Relaxed structures: monolayer ZrS3 on ZrSiTe

The learned potential PET-MAD placed the sheet on the contact. DFT then relaxed the sheet and the contact's outer planes.

The sheet on a slab of the contact (S30Si14Te14Zr24), relaxed in r2SCAN+rVV10:
82
Lattice="3.6346 0 0 0 25.774 0 0 0 30.3394" pbc="T T F"
Te 1.817 1.841 7.038
Te 1.817 5.523 7.038
Te 1.817 9.205 7.038
Te 1.817 12.887 7.038
Te 1.817 16.569 7.038
Te 1.817 20.251 7.038
Te 1.817 23.933 7.038
Zr 0 0 8.43
Zr 0 3.682 8.43
Zr 0 7.364 8.43
Zr 0 11.046 8.43
Zr 0 14.728 8.43
Zr 0 18.41 8.43
Zr 0 22.092 8.43
Si 1.817 0.001 10.569
Si 0 1.842 10.562
Si 1.817 3.682 10.569
Si 0 5.522 10.562
Si 1.817 7.363 10.569
Si 0 9.204 10.561
Si 1.817 11.046 10.569
Si 0 12.888 10.561
Si 1.817 14.728 10.569
Si 0 16.569 10.562
Si 1.817 18.41 10.569
Si 0 20.25 10.561
Si 1.817 22.091 10.569
Si 0 23.933 10.561
Zr 1.818 1.843 12.702
Zr 1.818 5.521 12.702
Zr 1.818 9.204 12.699
Zr 1.818 12.89 12.7
Zr 1.818 16.569 12.703
Zr 1.818 20.248 12.7
Zr 1.818 23.934 12.699
Te 0 0 14.087
Te 0 3.682 14.094
Te 0 7.364 14.088
Te 0 11.047 14.079
Te 0 14.725 14.093
Te 0 18.412 14.093
Te 0 22.091 14.079
S 1.822 0.006 17.426
S 1.822 2.075 17.361
S 1.823 5.199 17.365
S 1.822 7.267 17.428
S 1.822 10.329 17.395
S 1.822 12.398 17.364
S 1.822 15.486 17.416
S 1.822 17.557 17.41
S 1.823 20.652 17.361
S 1.822 22.721 17.399
Zr 0.005 1.062 18.965
Zr 0.005 6.212 18.967
Zr 0.005 11.372 18.957
Zr 0.005 16.524 18.979
Zr 0.005 21.675 18.957
S 0.005 3.636 19.849
S 0.005 8.794 19.86
S 0.005 13.944 19.86
S 0.005 19.103 19.859
S 0.005 24.254 19.86
S 1.822 1.061 20.832
S 1.822 6.213 20.834
S 1.822 11.37 20.826
S 1.822 16.524 20.845
S 1.822 21.677 20.826
Zr 1.822 3.636 21.723
Zr 1.823 8.793 21.728
Zr 1.822 13.943 21.731
Zr 1.822 19.104 21.73
Zr 1.822 24.255 21.728
S 0.005 2.601 23.292
S 0.005 4.671 23.292
S 0.005 7.758 23.298
S 0.005 9.829 23.297
S 0.005 12.906 23.299
S 0.005 14.976 23.301
S 0.005 18.071 23.301
S 0.005 20.141 23.298
S 0.005 23.219 23.297
S 0.005 25.29 23.297

The sheet on a slab of the contact (S66Si30Te30Zr52), relaxed in r2SCAN+rVV10:
178
Lattice="-10.9039 10.3096 0 -14.5386 -5.1548 0 0 0 30.5637" pbc="T T F"
Te -13.933 -2.577 7.086
Te -5.694 -1.546 7.086
Te -10.783 -0.516 7.086
Te -15.871 0.515 7.086
Te -2.544 0.515 7.086
Te -20.96 1.546 7.086
Te -7.633 1.546 7.086
Te -12.721 2.577 7.086
Te -17.81 3.608 7.086
Te -4.483 3.608 7.086
Te -22.898 4.639 7.086
Te -9.571 4.639 7.086
Te -14.66 5.67 7.086
Te -19.748 6.701 7.086
Te -11.51 7.732 7.086
Zr -11.389 -3.093 8.447
Zr -16.477 -2.062 8.447
Zr -8.239 -1.031 8.447
Zr -13.327 0 8.447
Zr 0 0 8.447
Zr -18.416 1.031 8.447
Zr -5.088 1.031 8.447
Zr -10.177 2.062 8.447
Zr -15.265 3.093 8.447
Zr -20.354 4.124 8.447
Zr -7.027 4.124 8.447
Zr -12.116 5.155 8.447
Zr -17.204 6.186 8.447
Zr -8.966 7.217 8.447
Zr -14.054 8.248 8.447
Si -12.963 -4.124 10.561
Si -15.508 -3.608 10.58
Si -7.27 -2.577 10.582
Si -9.813 -2.062 10.562
Si -12.358 -1.546 10.58
Si -14.902 -1.03 10.562
Si -17.446 -0.517 10.582
Si -4.12 -0.515 10.581
Si -6.663 0 10.562
Si -9.207 0.515 10.581
Si -11.752 1.032 10.562
Si -14.296 1.546 10.582
Si -16.84 2.061 10.562
Si -3.513 2.062 10.562
Si -19.385 2.577 10.581
Si -6.057 2.577 10.581
Si -21.929 3.094 10.562
Si -8.602 3.094 10.563
Si -11.147 3.609 10.582
Si -13.69 4.123 10.562
Si -16.235 4.638 10.581
Si -18.779 5.155 10.562
Si -5.452 5.154 10.563
Si -21.323 5.67 10.582
Si -7.996 5.671 10.582
Si -10.54 6.186 10.562
Si -13.084 6.7 10.58
Si -15.629 7.217 10.562
Si -9.934 8.762 10.581
Si -12.479 9.278 10.561
Zr -13.934 -2.575 12.693
Zr -5.697 -1.544 12.696
Zr -10.784 -0.516 12.693
Zr -15.869 0.513 12.698
Zr -2.545 0.519 12.694
Zr -7.629 1.543 12.696
Zr -20.962 1.551 12.696
Zr -12.723 2.58 12.698
Zr -17.81 3.607 12.694
Zr -4.48 3.603 12.698
Zr -22.898 4.638 12.697
Zr -9.575 4.646 12.697
Zr -14.656 5.666 12.693
Zr -19.748 6.702 12.698
Zr -11.507 7.728 12.695
Te -11.399 -3.094 14.043
Te -0.004 -0.001 14.039
Te -18.421 1.026 14.042
Te -10.172 2.065 14.033
Te -7.029 4.125 14.033
Te -17.194 6.187 14.043
Te -14.051 8.248 14.026
Te -16.469 -2.062 14.065
Te -8.248 -1.033 14.061
Te -13.319 0.004 14.059
Te -5.086 1.028 14.071
Te -15.274 3.087 14.055
Te -20.347 4.129 14.059
Te -12.12 5.154 14.078
Te -8.964 7.222 14.07
S -10.594 -1.48 17.536
S -21.482 1.635 17.521
S -6.983 1.649 17.528
S -17.863 3.663 17.511
S -10.58 3.654 17.547
S -14.22 -3.527 17.55
S -10.576 -3.55 17.6
S -17.888 -1.471 17.556
S -14.237 -1.456 17.564
S -6.932 -1.472 17.578
S -17.843 1.594 17.618
S -14.232 1.648 17.557
S -10.605 1.586 17.628
S -3.315 1.614 17.558
S -21.524 3.704 17.588
S -14.215 3.717 17.599
S -6.964 3.717 17.64
S -10.606 6.749 17.578
S -17.88 6.767 17.613
S -14.242 6.793 17.55
S -10.599 8.82 17.561
S -14.232 8.862 17.617
Zr -16.049 -2.498 19.128
Zr -12.41 -2.498 19.131
Zr -5.146 2.641 19.14
Zr -19.681 2.659 19.128
Zr -16.042 2.668 19.144
Zr -12.416 7.801 19.146
Zr -8.781 7.793 19.134
Zr -8.776 -2.486 19.153
Zr -8.781 2.648 19.159
Zr -12.411 2.657 19.153
Zr -16.046 7.804 19.162
S -19.684 0.076 20.032
S -16.043 0.079 20.031
S -12.413 0.076 20.038
S -8.773 0.077 20.047
S -5.15 0.075 20.043
S -1.507 0.077 20.031
S -23.32 5.228 20.027
S -19.676 5.233 20.035
S -16.047 5.233 20.045
S -12.412 5.23 20.045
S -8.782 5.227 20.041
S -14.231 -2.502 20.997
S -10.602 -2.499 21.01
S -21.497 2.648 20.998
S -6.955 2.648 21.018
S -17.869 2.66 21.004
S -14.231 2.651 21.017
S -10.598 2.657 21.026
S -3.323 2.656 21.001
S -17.867 7.81 21.026
S -14.225 7.805 21.023
S -10.593 7.809 21.008
Zr -17.864 0.078 21.897
Zr -14.232 0.073 21.904
Zr -10.597 0.075 21.912
Zr -6.959 0.076 21.921
Zr -3.323 0.079 21.904
Zr -25.133 5.232 21.899
Zr -21.501 5.228 21.895
Zr -17.867 5.23 21.913
Zr -14.23 5.229 21.916
Zr -10.594 5.234 21.915
Zr -6.958 5.231 21.904
S -12.411 -4.045 23.468
S -16.051 -0.961 23.47
S -12.416 -0.964 23.476
S -8.781 -0.96 23.485
S -5.135 -0.957 23.482
S -19.678 1.113 23.47
S -16.049 1.109 23.472
S -12.417 1.106 23.48
S -8.782 1.111 23.484
S -5.136 1.114 23.481
S -1.505 1.116 23.47
S -23.317 4.194 23.467
S -19.69 4.192 23.473
S -16.05 4.192 23.481
S -12.411 4.197 23.485
S -8.773 4.199 23.48
S -5.139 4.197 23.471
S -19.69 6.263 23.475
S -16.049 6.263 23.485
S -12.412 6.268 23.484
S -8.772 6.27 23.477
S -12.41 9.355 23.473
